Relaxed structures: R32 Ni3Se2(10-11) on Pm-3m ScPt3(110)

4 cells of Ni3Se2(10-11) on 3 of ScPt3(110), with [10-1-2] along [1-10]; the film is strained by +0.0% and −4.6% in the plane and +2.4% along its normal. The learned potential PET-MAD placed the film on the substrate, for up to three pairs of terminations. DFT then relaxed up to 6 Å on each side of the interface, with the rest of the substrate held and the rest of the film rigid, and the same atoms of each slab alone.

The interface (36 Ni, 45 Pt, 15 Sc and 24 Se atoms), relaxed in r2SCAN+rVV10:
120
Lattice="0 5.6193 0 -11.9203 0 0 0 0 38.4" pbc="T T F"
Sc -7.948 2.812 6.564
Sc -3.975 2.812 6.564
Sc -0.001 2.812 6.564
Pt -11.918 5.617 6.662
Pt -7.945 5.617 6.662
Pt -3.971 5.617 6.662
Pt -9.934 1.426 7.782
Pt -5.961 1.426 7.782
Pt -1.987 1.426 7.782
Pt -9.934 4.194 7.781
Pt -5.96 4.194 7.781
Pt -1.987 4.194 7.781
Pt -7.946 2.813 9.246
Pt -3.973 2.813 9.246
Pt 0.001 2.813 9.246
Sc -7.95 0.001 9.301
Sc -3.977 0.001 9.301
Sc -0.003 0.001 9.301
Pt -9.934 1.41 10.682
Pt -5.961 1.41 10.682
Pt -1.987 1.41 10.682
Pt -9.933 4.209 10.683
Pt -5.96 4.209 10.683
Pt -1.986 4.209 10.683
Pt -7.947 0 12.07
Pt -3.973 0 12.07
Pt 0 0 12.07
Sc -7.947 2.81 12.07
Sc -3.973 2.81 12.07
Sc 0 2.81 12.07
Pt -9.934 1.405 13.475
Pt -5.96 1.405 13.475
Pt -1.987 1.405 13.475
Pt -9.934 4.215 13.475
Pt -5.96 4.215 13.475
Pt -1.987 4.215 13.475
Sc -11.919 0 14.859
Sc -7.943 0.002 14.863
Pt -7.944 2.814 14.873
Pt -3.97 2.821 14.876
Pt -0.001 2.799 14.871
Sc -3.971 5.618 14.868
Pt -5.946 1.42 16.241
Pt -9.934 4.198 16.242
Pt -9.929 1.409 16.283
Pt -2.005 1.401 16.265
Pt -5.947 4.211 16.287
Pt -1.976 4.206 16.268
Pt -3.959 0.016 17.648
Pt -11.918 5.586 17.589
Pt -7.939 5.615 17.605
Sc -7.942 2.817 17.701
Sc -3.94 2.837 17.704
Sc -0.013 2.761 17.682
Pt -5.972 1.443 18.904
Pt -9.955 4.217 18.923
Pt -1.982 1.346 19.045
Pt -1.93 4.228 19.029
Pt -9.931 1.371 19.069
Pt -5.915 4.237 19.071
Ni -3.873 5.322 20.791
Se -0.142 0.461 20.909
Se -3.138 3.136 20.888
Se -8.991 3.176 20.891
Se -6.073 0.33 21.04
Ni -6.769 2.647 20.994
Ni -0.871 2.604 20.976
Ni -9.857 5.386 21.131
Ni -1.681 4.706 21.919
Ni -4.63 1.834 22.035
Ni -10.566 1.918 21.993
Ni -7.636 4.676 22.101
Se -3.084 0.515 23.136
Ni -0.834 1.165 23.088
Se -0.134 3.374 23.11
Ni -3.838 3.968 23.085
Se -9.073 0.56 23.199
Ni -6.821 1.165 23.156
Se -6.073 3.338 23.196
Ni -9.806 3.971 23.151
Se -6.062 0.37 25.225
Se -0.115 0.382 25.199
Ni -0.846 2.568 25.244
Se -9.053 3.186 25.215
Se -3.094 3.187 25.199
Ni -6.801 2.558 25.293
Ni -9.789 5.376 25.291
Ni -3.81 5.374 25.261
Ni -10.583 1.851 26.329
Ni -4.623 1.851 26.329
Ni -7.603 4.661 26.329
Ni -1.643 4.661 26.329
Se -9.051 0.535 27.435
Se -3.091 0.535 27.435
Ni -6.804 1.15 27.395
Ni -0.844 1.15 27.395
Se -6.071 3.345 27.435
Se -0.111 3.345 27.435
Ni -9.784 3.959 27.395
Ni -3.824 3.959 27.395
Se -6.09 0.35 29.489
Se -0.13 0.35 29.489
Ni -6.781 2.605 29.516
Ni -0.821 2.605 29.516
Se -9.07 3.159 29.489
Se -3.11 3.159 29.489
Ni -9.761 5.415 29.516
Ni -3.8 5.415 29.516
Ni -10.622 1.818 30.639
Ni -4.662 1.818 30.639
Ni -7.642 4.627 30.639
Ni -1.681 4.627 30.639
Ni -6.966 1.173 31.505
Ni -1.005 1.173 31.505
Ni -9.945 3.982 31.505
Ni -3.985 3.982 31.505
Se -9.114 0.457 31.837
Se -3.154 0.457 31.837
Se -6.134 3.267 31.837
Se -0.174 3.267 31.837

The strained slab of R32 Ni3Se2(10-11) alone (36 Ni and 24 Se atoms), relaxed in r2SCAN+rVV10:
60
Lattice="0 5.6193 0 -11.9203 0 0 0 0 25.6" pbc="T T F"
Se -6.119 0.494 7.316
Se -0.158 0.494 7.315
Se -9.099 3.304 7.315
Se -3.139 3.304 7.316
Ni -6.942 2.588 7.616
Ni -0.982 2.588 7.616
Ni -9.922 5.398 7.616
Ni -3.962 5.398 7.616
Ni -10.603 1.933 8.494
Ni -4.642 1.933 8.494
Ni -7.622 4.743 8.494
Ni -1.662 4.743 8.494
Se -9.058 0.592 9.643
Se -3.097 0.592 9.643
Ni -6.787 1.168 9.605
Ni -0.827 1.168 9.605
Se -6.077 3.401 9.644
Se -0.117 3.401 9.643
Ni -9.767 3.978 9.605
Ni -3.806 3.977 9.605
Se -6.059 0.402 11.69
Se -0.099 0.402 11.69
Ni -6.788 2.589 11.739
Ni -0.828 2.589 11.739
Se -9.039 3.211 11.69
Se -3.079 3.211 11.69
Ni -9.768 5.399 11.739
Ni -3.808 5.399 11.739
Ni -10.57 1.879 12.804
Ni -4.61 1.879 12.804
Ni -7.59 4.688 12.804
Ni -1.63 4.688 12.804
Se -9.039 0.562 13.91
Se -3.078 0.562 13.91
Ni -6.791 1.177 13.87
Ni -0.831 1.177 13.87
Se -6.059 3.372 13.91
Se -0.098 3.372 13.91
Ni -9.771 3.986 13.87
Ni -3.811 3.986 13.87
Se -6.077 0.377 15.965
Se -0.117 0.377 15.965
Ni -6.768 2.632 15.991
Ni -0.808 2.632 15.991
Se -9.057 3.186 15.965
Se -3.097 3.186 15.965
Ni -9.748 5.442 15.991
Ni -3.788 5.442 15.991
Ni -10.609 1.845 17.114
Ni -4.649 1.845 17.114
Ni -7.629 4.654 17.114
Ni -1.669 4.654 17.114
Ni -6.953 1.2 17.98
Ni -0.993 1.2 17.98
Ni -9.933 4.009 17.98
Ni -3.973 4.009 17.98
Se -9.101 0.484 18.312
Se -3.141 0.484 18.312
Se -6.121 3.294 18.312
Se -0.161 3.294 18.312

The interface (36 Ni, 45 Pt, 15 Sc and 24 Se atoms), relaxed in r2SCAN+rVV10:
120
Lattice="0 5.6193 0 -11.9203 0 0 0 0 38.4" pbc="T T F"
Pt -9.932 1.384 6.518
Pt -5.959 1.384 6.518
Pt -1.985 1.384 6.518
Pt -9.931 4.247 6.52
Pt -5.958 4.247 6.52
Pt -1.985 4.247 6.52
Sc -11.917 0.007 7.761
Sc -7.944 0.007 7.761
Sc -3.97 0.007 7.761
Pt -11.918 2.816 7.829
Pt -7.944 2.816 7.829
Pt -3.971 2.816 7.829
Pt -9.932 1.411 9.239
Pt -5.959 1.411 9.239
Pt -1.986 1.411 9.239
Pt -9.933 4.213 9.241
Pt -5.959 4.213 9.241
Pt -1.986 4.213 9.241
Pt -7.946 0.003 10.611
Pt -3.973 0.003 10.611
Pt 0.001 0.003 10.611
Sc -11.919 2.811 10.609
Sc -7.945 2.811 10.609
Sc -3.972 2.811 10.609
Pt -9.934 1.405 11.994
Pt -5.96 1.405 11.994
Pt -1.987 1.405 11.994
Pt -9.934 4.215 11.994
Pt -5.96 4.215 11.994
Pt -1.987 4.215 11.994
Sc -7.947 0 13.399
Sc -3.973 0 13.399
Sc 0 0 13.399
Pt -7.947 2.81 13.399
Pt -3.973 2.81 13.399
Pt 0 2.81 13.399
Pt -9.935 1.398 14.773
Pt -5.955 1.394 14.773
Pt -1.985 1.4 14.796
Pt -9.931 4.227 14.78
Pt -5.964 4.219 14.795
Pt -1.989 4.234 14.773
Pt -11.908 0.006 16.216
Pt -3.98 0.002 16.217
Sc -11.917 2.82 16.169
Sc -7.949 2.811 16.208
Sc -3.965 2.821 16.162
Pt -7.945 5.611 16.167
Pt -9.938 1.428 17.61
Pt -5.937 1.446 17.589
Pt -1.992 1.385 17.629
Pt -9.951 4.201 17.647
Pt -1.973 4.221 17.588
Pt -5.938 4.231 17.671
Sc -7.922 0.097 18.798
Pt -7.907 2.799 19.036
Pt -0.101 2.798 18.976
Pt -3.897 2.86 18.957
Sc -3.971 5.598 18.995
Sc -0.003 5.605 18.977
Ni -2.089 1.586 20.272
Ni -5.931 3.857 20.46
Se -5.009 1.804 20.948
Se -10.87 1.875 20.981
Se -2.038 4.871 20.957
Ni -8.665 1.243 21.132
Se -8.063 4.574 21.126
Ni -11.818 4.006 21.219
Ni -3.532 3.332 21.865
Ni -6.486 0.411 22.029
Ni -0.538 0.608 22.07
Ni -9.538 3.277 22.269
Ni -5.671 2.581 23.097
Ni -2.723 5.437 23.145
Se -2.038 2.027 23.183
Se -4.946 4.754 23.187
Se -7.895 1.945 23.28
Ni -11.712 2.606 23.291
Se -10.979 4.827 23.283
Ni -8.698 5.411 23.267
Ni -2.699 1.212 25.324
Se -10.899 1.823 25.31
Se -4.944 1.822 25.276
Ni -5.654 4.007 25.315
Se -7.909 4.619 25.312
Se -1.978 4.648 25.286
Ni -8.641 1.194 25.372
Ni -11.65 4.016 25.383
Ni -6.473 0.486 26.409
Ni -0.513 0.486 26.409
Ni -9.453 3.296 26.409
Ni -3.493 3.296 26.409
Se -7.921 1.98 27.516
Se -1.961 1.98 27.516
Ni -11.634 2.594 27.476
Ni -5.674 2.594 27.476
Se -10.901 4.789 27.516
Se -4.941 4.789 27.516
Ni -8.654 5.404 27.476
Ni -2.694 5.404 27.476
Ni -8.631 1.24 29.596
Ni -2.671 1.24 29.596
Se -10.92 1.794 29.57
Se -4.96 1.794 29.57
Ni -11.611 4.05 29.596
Ni -5.651 4.05 29.596
Se -7.94 4.604 29.57
Se -1.98 4.604 29.57
Ni -6.512 0.453 30.72
Ni -0.551 0.453 30.72
Ni -9.492 3.262 30.72
Ni -3.532 3.262 30.72
Ni -11.796 2.617 31.585
Ni -5.836 2.617 31.585
Ni -8.816 5.427 31.585
Ni -2.855 5.427 31.585
Se -7.984 1.902 31.918
Se -2.024 1.902 31.918
Se -10.964 4.712 31.918
Se -5.004 4.712 31.918
